Relaxed structures: P6/mmm LaGa2(10-11) on Fm-3m Cu(110)

3 cells of LaGa2(10-11) on 8 of Cu(110), with [11-2-3] along [1-1-1]; the film is strained by +0.5% and −3.8% in the plane and +1.3% along its normal. The learned potential PET-MAD placed the film on the substrate, for up to three pairs of terminations. DFT then relaxed up to 6 Å on each side of the interface, with the rest of the substrate held and the rest of the film rigid, and the same atoms of each slab alone.

The interface (80 Cu, 30 Ga and 15 La atoms), relaxed in r2SCAN+rVV10:
125
Lattice="5.0479 3.5694 0 -5.0479 10.7081 0 0 0 38.4" pbc="T T F"
Cu 1.266 1.783 6.731
Cu -1.258 5.352 6.731
Cu 1.266 5.352 6.731
Cu 3.789 5.352 6.731
Cu -3.782 8.922 6.731
Cu -1.258 8.921 6.731
Cu 1.266 8.921 6.731
Cu -1.258 12.491 6.731
Cu 0.004 3.568 7.867
Cu 2.528 3.568 7.867
Cu -2.52 7.137 7.867
Cu 0.004 7.137 7.867
Cu 2.528 7.137 7.867
Cu -5.044 10.706 7.867
Cu -2.52 10.706 7.867
Cu 0.004 10.706 7.867
Cu 1.267 1.785 9.164
Cu -1.257 5.354 9.164
Cu 1.267 5.354 9.164
Cu 3.791 5.354 9.164
Cu -3.781 8.924 9.164
Cu -1.257 8.924 9.164
Cu 1.267 8.924 9.164
Cu -1.257 12.493 9.164
Cu 0.001 0 10.399
Cu 0.001 3.569 10.399
Cu 2.525 3.569 10.399
Cu -2.523 7.139 10.399
Cu 0.001 7.139 10.399
Cu 2.525 7.139 10.399
Cu -2.523 10.708 10.399
Cu 0.001 10.708 10.399
Cu 1.262 1.785 11.637
Cu -1.262 5.354 11.637
Cu 1.262 5.354 11.637
Cu 3.786 5.354 11.637
Cu -3.786 8.924 11.637
Cu -1.262 8.924 11.637
Cu 1.262 8.924 11.637
Cu -1.262 12.493 11.637
Cu 0.006 3.559 12.883
Cu 2.519 3.556 12.938
Cu 5.038 3.564 12.907
Cu -2.523 7.147 12.893
Cu 2.534 7.144 12.885
Cu 0.014 7.151 12.897
Cu -2.533 10.704 12.912
Cu -0.013 10.706 12.904
Cu -1.24 5.396 14.13
Cu -3.808 8.91 14.143
Cu 1.269 8.947 14.145
Cu 1.267 1.764 14.209
Cu 3.78 5.335 14.167
Cu 1.284 5.366 14.156
Cu -1.266 8.905 14.162
Cu -1.286 12.468 14.187
Cu 0.026 3.591 15.317
Cu 2.574 7.189 15.34
Cu -2.546 7.167 15.4
Cu 0.045 7.173 15.415
Cu -2.562 10.641 15.437
Cu -0.04 10.66 15.416
Cu -0.024 14.251 15.392
Cu 2.531 3.543 15.523
Cu -1.263 5.486 16.622
Cu 1.386 5.468 16.644
Cu -3.917 8.832 16.634
Cu 3.862 5.395 16.673
Cu -1.221 8.883 16.715
Cu 1.297 8.905 16.696
Cu 1.26 1.764 16.843
Cu -1.352 12.368 16.765
Cu 0.098 3.802 17.653
Cu 4.917 3.494 17.791
Cu 2.728 7.244 17.786
Cu -2.55 7.251 17.907
Cu -2.698 10.476 17.901
Cu 0.054 6.998 18.041
Cu 0.033 10.59 17.979
Cu 2.532 3.61 18.086
Ga 1.881 5.709 19.346
Ga -1.086 8.705 19.426
Ga -4.36 10.81 19.962
Ga -3.487 8.513 20.053
La 1.912 8.986 20.07
La -1.496 11.748 20.144
La 0.045 3.082 20.212
Ga 3.29 4.078 20.552
Ga -0.052 6.592 20.632
Ga -1.017 5.18 22.439
Ga 0.728 11.116 22.388
Ga 2.376 2.814 22.515
La -1.263 8.431 22.846
La 2.119 6.017 22.902
La -4.617 10.769 22.969
Ga 0.197 3.321 23.431
Ga 1.872 9.257 23.416
Ga -1.426 11.652 23.439
Ga -0.684 2.053 25.322
Ga 0.999 8.002 25.322
Ga -2.366 10.381 25.322
La 2.447 2.912 25.815
La -0.918 5.292 25.815
La 0.764 11.241 25.815
Ga 2.213 6.151 26.307
Ga -1.152 8.53 26.307
Ga -4.517 10.91 26.307
Ga 1.3 4.861 28.209
Ga -2.065 7.24 28.209
Ga -0.383 13.189 28.209
La -0.599 2.166 28.588
La 1.084 8.114 28.588
La -2.281 10.494 28.588
Ga 2.53 3.032 29.243
Ga -0.835 5.411 29.243
Ga 0.848 11.36 29.243
Ga 1.531 1.607 31.081
Ga -1.834 3.987 31.081
Ga -0.152 9.936 31.081
La 1.284 4.83 31.541
La -2.081 7.21 31.541
La -0.398 13.159 31.541
Ga -0.783 1.905 31.798
Ga 0.9 7.854 31.798
Ga -2.465 10.233 31.798

The strained slab of P6/mmm LaGa2(10-11) alone (30 Ga and 15 La atoms), relaxed in r2SCAN+rVV10:
45
Lattice="5.0479 3.5694 0 -5.0479 10.7081 0 0 0 25.6" pbc="T T F"
Ga 2.252 6.154 6.735
Ga -1.113 8.534 6.735
Ga -4.478 10.913 6.735
La 0.196 3.247 7.005
La 1.879 9.196 7.005
La -1.486 11.575 7.005
Ga 3.337 4.118 7.56
Ga -0.029 6.497 7.56
Ga -3.394 8.877 7.56
Ga 2.33 2.7 9.361
Ga -1.035 5.08 9.361
Ga 0.648 11.03 9.361
La 2.124 5.974 9.956
La -1.241 8.353 9.956
La -4.606 10.733 9.956
Ga 0.243 3.319 10.438
Ga 1.925 9.268 10.437
Ga -1.44 11.647 10.437
Ga -0.679 2.02 12.312
Ga 1.004 7.969 12.312
Ga -2.361 10.348 12.312
La 2.452 2.879 12.804
La -0.913 5.259 12.804
La 0.77 11.208 12.804
Ga 2.219 6.118 13.297
Ga -1.147 8.497 13.297
Ga -4.512 10.877 13.297
Ga 1.305 4.828 15.198
Ga -2.06 7.207 15.198
Ga -0.378 13.156 15.198
La -0.594 2.133 15.578
La 1.089 8.081 15.578
La -2.276 10.461 15.578
Ga 2.535 2.998 16.233
Ga -0.83 5.378 16.233
Ga 0.853 11.327 16.233
Ga 1.536 1.574 18.071
Ga -1.829 3.954 18.071
Ga -0.147 9.903 18.071
La 1.289 4.798 18.531
La -2.076 7.177 18.531
La -0.393 13.126 18.531
Ga -0.778 1.872 18.788
Ga 0.905 7.821 18.788
Ga -2.46 10.201 18.788
